Relaxed crystal structures

AlTi2O5 (C2/m), relaxed in HSE06:
{"group": "C2/m", "cell": {"a": 9.652, "b": 3.712, "c": 9.664, "beta": 91.48}, "sites": [["Al", "4i", 0.1931, 0, 0.2486], ["Ti", "4i", 0.1283, 0, 0.5651], ["Ti", "4i", 0.1348, 0, 0.9334], ["O", "4i", 0.7472, 0, 0.2498], ["O", "4i", 0.0514, 0, 0.1157], ["O", "4i", 0.0556, 0, 0.3777], ["O", "4i", 0.3065, 0, 0.0847], ["O", "4i", 0.3163, 0, 0.42]]}

Li2GeO3 (C2/c), relaxed in HSE06:
{"group": "C2/c", "cell": {"a": 4.928, "b": 8.552, "c": 9.667, "beta": 100.02}, "sites": [["Li", "4c", 0.25, 0.25, 0], ["Li", "4e", 0, 0.5852, 0.25], ["Li", "8f", 0.2412, 0.4202, 0.4995], ["Ge", "4e", 0, 0.2508, 0.25], ["Ge", "4e", 0, 0.9181, 0.25], ["O", "8f", 0.101, 0.0842, 0.1396], ["O", "8f", 0.1421, 0.4035, 0.1376], ["O", "8f", 0.144, 0.2339, 0.64]]}

Ti8O13 (P-1), relaxed in HSE06:
{"group": "P-1", "cell": {"a": 5.728, "b": 7.136, "c": 11.873, "alpha": 86.47, "beta": 87.38, "gamma": 70.5}, "sites": [["Ti", "2i", 0.7705, 0.1193, 0.072], ["Ti", "2i", 0.7631, 0.6204, 0.0717], ["Ti", "2i", 0.1744, 0.6956, 0.1769], ["Ti", "2i", 0.1706, 0.2026, 0.1623], ["Ti", "2i", 0.7283, 0.9553, 0.3074], ["Ti", "2i", 0.7377, 0.4549, 0.3111], ["Ti", "2i", 0.3011, 0.2092, 0.446], ["Ti", "2i", 0.2913, 0.7126, 0.456], ["O", "2i", 0.4122, 0.735, 0.0668], ["O", "2i", 0.1559, 0.4782, 0.0889], ["O", "2i", 0.8875, 0.8538, 0.0069], ["O", "2i", 0.7863, 0.3502, 0.1506], ["O", "2i", 0.5126, 0.0765, 0.1794], ["O", "2i", 0.0227, 0.9718, 0.2019], ["O", "2i", 0.3666, 0.6093, 0.295], ["O", "2i", 0.104, 0.2991, 0.3265], ["O", "2i", 0.8404, 0.6827, 0.2337], ["O", "2i", 0.6312, 0.227, 0.3833], ["O", "2i", 0.938, 0.8295, 0.4437], ["O", "2i", 0.6846, 0.5629, 0.4702], ["O", "2i", 0.44, 0.9338, 0.4113]]}
